Relaxed point defects in Pb4PtZr3O12 (R3c)

Each is one defect in a periodic cell, named by the atoms that it adds and removes. Nearby atoms may have rearranged, and its site needn't be the most stable one. Unless it was free, the lattice is the bulk crystal's, which may come from another functional.

K in place of one Pb atom (KO48Pb15Pt4Zr12, charge -1), loosely relaxed in r2SCAN:
80
Lattice="-5.8147 -10.0714 0 -11.6295 0 0 0 -6.7143 -9.5113" pbc="T T T"
Pt -11.627 -6.715 -9.409
Zr -8.623 -11.715 -9.307
Zr -2.992 -11.684 -9.298
Zr -5.825 -6.815 -9.306
Pb -11.636 -13.434 -8.557
O -13.042 -15.684 -8.37
O -8.964 -13.524 -8.367
O -12.869 -11.078 -8.376
O -10.119 -10.669 -8.351
O -4.174 -6.041 -8.356
O -7.139 -15.717 -8.303
O -14.763 -13.496 -8.344
O -11.888 -8.388 -8.279
O -10.048 -6.088 -8.287
O -7.11 -11.126 -8.16
O -4.242 -10.656 -8.148
O -6.077 -8.411 -8.145
Pb -5.834 -13.655 -7.968
Pb -8.893 -8.285 -7.958
Pb -2.719 -8.308 -7.969
Pt -5.814 -10.072 -7.016
Zr -11.613 -10.153 -6.93
Zr -8.659 -4.991 -6.93
Zr -2.986 -5.005 -6.926
O -7.309 -14.01 -5.985
O -13.291 -9.397 -5.989
O -10.16 -9.053 -5.989
O -8.472 -6.817 -5.99
O -2.76 -6.823 -6.005
O -10.341 -4.274 -5.996
O -13.193 -14.055 -5.765
O -11.389 -11.773 -5.78
O -5.488 -11.639 -5.768
O -7.334 -9.584 -5.773
O -4.63 -9.009 -5.757
K -11.629 -6.719 -5.813
O -4.509 -4.404 -5.78
Pb -14.643 -11.744 -5.601
Pb -8.657 -11.655 -5.598
Pb -5.761 -6.807 -5.599
Zr -14.452 -8.356 -4.567
Zr -8.798 -8.34 -4.562
Zr -11.634 -3.447 -4.565
Pt -5.813 -3.359 -4.644
Pb -5.821 -10.073 -3.797
O -7.245 -12.338 -3.629
O -14.767 -10.174 -3.621
O -8.98 -10.155 -3.58
O -7.054 -7.704 -3.636
O -4.303 -7.278 -3.588
O -9.963 -2.699 -3.588
O -12.825 -12.357 -3.407
O -12.937 -7.738 -3.438
O -10.072 -7.32 -3.43
O -11.861 -5.059 -3.421
O -6.132 -4.939 -3.407
O -4.275 -2.843 -3.417
Pb -11.647 -10.168 -3.184
Pb -8.639 -5.013 -3.186
Pb -2.968 -4.993 -3.176
Pt -11.626 -6.717 -2.278
Zr -5.806 -6.805 -2.191
Zr -8.806 -1.638 -2.186
Zr -2.832 -1.636 -2.191
Pb -5.817 -3.35 -1.391
O -13.139 -10.641 -1.218
O -7.478 -6.061 -1.225
O -4.399 -5.616 -1.232
O -8.47 -3.46 -1.247
O -2.638 -3.453 -1.221
O -4.571 -1.008 -1.242
O -11.331 -8.317 -1.061
O -13.159 -6.189 -1.061
O -7.372 -10.729 -1.007
O -5.594 -8.407 -1.023
O -10.402 -5.661 -1.047
O -10.29 -1.039 -0.999
Pb -8.778 -8.375 -0.774
Pb -14.479 -8.34 -0.785
Pb -11.608 -3.419 -0.782

K in place of one Pb atom (KO48Pb15Pt4Zr12, charge +1), loosely relaxed in r2SCAN:
80
Lattice="-5.8147 -10.0714 0 -11.6295 0 0 0 -6.7143 -9.5113" pbc="T T T"
Zr -8.668 -11.755 -9.314
Zr -2.963 -11.679 -9.32
Zr -5.809 -6.821 -9.309
O -9.913 -6.016 -8.503
Pb -11.748 -13.575 -8.424
O -8.871 -13.599 -8.359
O -12.966 -10.752 -8.359
O -10.195 -10.687 -8.378
O -4.159 -6.044 -8.352
O -12.937 -15.671 -8.274
O -14.574 -13.429 -8.292
O -4.345 -10.793 -8.179
O -6.051 -8.427 -8.15
O -7.173 -11.133 -8.142
O -1.124 -6.001 -8.109
O -12.358 -7.426 -7.986
Pb -8.779 -8.369 -7.897
Pb -5.809 -13.366 -7.832
Pb -3.017 -8.496 -7.827
Pt -5.849 -10.098 -7.04
Zr -8.678 -5.006 -6.936
Zr -3.068 -5.018 -6.858
Zr -11.614 -10.292 -6.84
O -10.216 -9.031 -6.077
O -7.305 -14.108 -5.975
O -5.604 -11.804 -5.984
O -8.561 -6.828 -5.998
O -2.792 -6.844 -6.018
O -10.339 -4.254 -6.023
O -7.426 -9.487 -5.94
O -13.205 -9.351 -5.944
O -4.527 -9.052 -5.91
O -13.241 -14.044 -5.73
O -11.378 -11.858 -5.742
O -4.574 -4.46 -5.731
Pb -14.684 -11.776 -5.59
Pb -8.543 -11.653 -5.609
Pb -5.775 -6.94 -5.643
K -11.599 -6.7 -5.619
Zr -8.787 -8.389 -4.59
Zr -11.636 -3.449 -4.564
Pt -5.845 -3.392 -4.598
Zr -14.432 -8.345 -4.543
O -9.06 -10.235 -3.688
O -4.335 -7.229 -3.7
O -7.252 -12.373 -3.637
O -14.783 -10.146 -3.597
O -7.088 -7.745 -3.62
O -9.929 -2.7 -3.647
O -12.824 -12.335 -3.396
Pb -5.7 -10.047 -3.38
O -12.992 -7.675 -3.355
O -10.118 -7.489 -3.389
O -11.751 -5.052 -3.392
O -4.314 -2.914 -3.357
O -6.171 -4.929 -3.35
Pb -11.62 -10.152 -3.215
Pb -8.691 -5.029 -3.189
Pb -2.987 -4.954 -3.222
Pt -11.597 -6.71 -2.257
Zr -5.81 -6.724 -2.268
Zr -8.734 -1.686 -2.209
Zr -2.815 -1.608 -2.201
O -5.279 -8.56 -1.451
Pb -5.754 -3.361 -1.355
O -4.326 -5.656 -1.258
O -8.464 -3.504 -1.256
O -4.564 -0.942 -1.275
O -13.176 -10.615 -1.165
O -7.276 -10.579 -1.216
O -10.23 -5.733 -1.154
O -2.691 -3.397 -1.225
O -10.345 -0.982 -1.233
O -7.404 -6.123 -1.147
O -11.356 -8.26 -0.98
O -12.926 -5.883 -0.977
Pb -8.925 -8.281 -0.869
Pb -11.677 -3.681 -0.897
Pb -14.455 -8.403 -0.821
Pt -5.713 -9.95 -0.085

K in place of one Pb atom (KO48Pb15Pt4Zr12, atomic moments summing to 0.9 μB), loosely relaxed in r2SCAN:
80
Lattice="-5.8147 -10.0714 0 -11.6295 0 0 0 -6.7143 -9.5113" pbc="T T T"
Pt -11.626 -6.712 -9.426
Zr -8.617 -11.713 -9.298
Zr -2.993 -11.68 -9.293
Zr -5.829 -6.828 -9.294
Pb -11.641 -13.419 -8.533
O -13.038 -15.673 -8.378
O -7.137 -15.703 -8.365
O -8.976 -13.528 -8.366
O -12.861 -11.089 -8.376
O -4.186 -6.027 -8.352
O -14.757 -13.496 -8.345
O -10.115 -10.674 -8.347
O -11.898 -8.387 -8.306
O -10.057 -6.1 -8.312
O -7.096 -11.138 -8.16
O -4.241 -10.652 -8.141
O -6.087 -8.421 -8.14
Pb -5.823 -13.626 -7.956
Pb -8.89 -8.29 -7.95
Pb -2.727 -8.318 -7.957
Pt -5.812 -10.076 -7.012
Zr -11.615 -10.161 -6.921
Zr -8.646 -4.983 -6.921
Zr -3.005 -4.999 -6.908
O -7.295 -14.027 -5.999
O -13.292 -9.395 -5.995
O -10.161 -9.052 -5.994
O -8.483 -6.817 -5.994
O -2.75 -6.822 -6.014
O -10.336 -4.278 -5.997
O -13.183 -14.051 -5.757
O -11.39 -11.774 -5.767
O -5.486 -11.647 -5.779
O -7.338 -9.587 -5.782
O -4.632 -9.004 -5.76
K -11.626 -6.719 -5.841
O -4.511 -4.398 -5.758
Pb -14.646 -11.74 -5.593
Pb -8.656 -11.655 -5.595
Pb -5.765 -6.815 -5.591
Zr -14.454 -8.354 -4.568
Zr -8.795 -8.344 -4.566
Zr -11.632 -3.448 -4.566
Pt -5.814 -3.358 -4.628
Pb -5.819 -10.069 -3.785
O -7.243 -12.341 -3.633
O -14.768 -10.176 -3.625
O -8.987 -10.162 -3.59
O -7.052 -7.705 -3.642
O -4.3 -7.268 -3.595
O -9.966 -2.705 -3.585
O -12.827 -12.357 -3.399
O -12.927 -7.738 -3.439
O -10.063 -7.318 -3.41
O -11.877 -5.077 -3.413
O -6.137 -4.935 -3.395
O -4.28 -2.844 -3.409
Pb -11.648 -10.165 -3.187
Pb -8.642 -5.019 -3.179
Pb -2.962 -5.001 -3.156
Pt -11.623 -6.719 -2.28
Zr -5.806 -6.797 -2.195
Zr -8.796 -1.642 -2.191
Zr -2.838 -1.639 -2.196
Pb -5.816 -3.35 -1.373
O -13.143 -10.631 -1.212
O -7.492 -6.089 -1.22
O -4.399 -5.613 -1.228
O -8.469 -3.467 -1.242
O -2.633 -3.443 -1.212
O -4.568 -1 -1.236
O -11.314 -8.301 -1.089
O -13.163 -6.185 -1.095
O -10.411 -5.666 -1.059
O -7.356 -10.698 -1.033
O -5.582 -8.412 -1.041
O -10.3 -1.049 -0.997
Pb -8.768 -8.374 -0.755
Pb -14.499 -8.346 -0.787
Pb -11.61 -3.404 -0.767
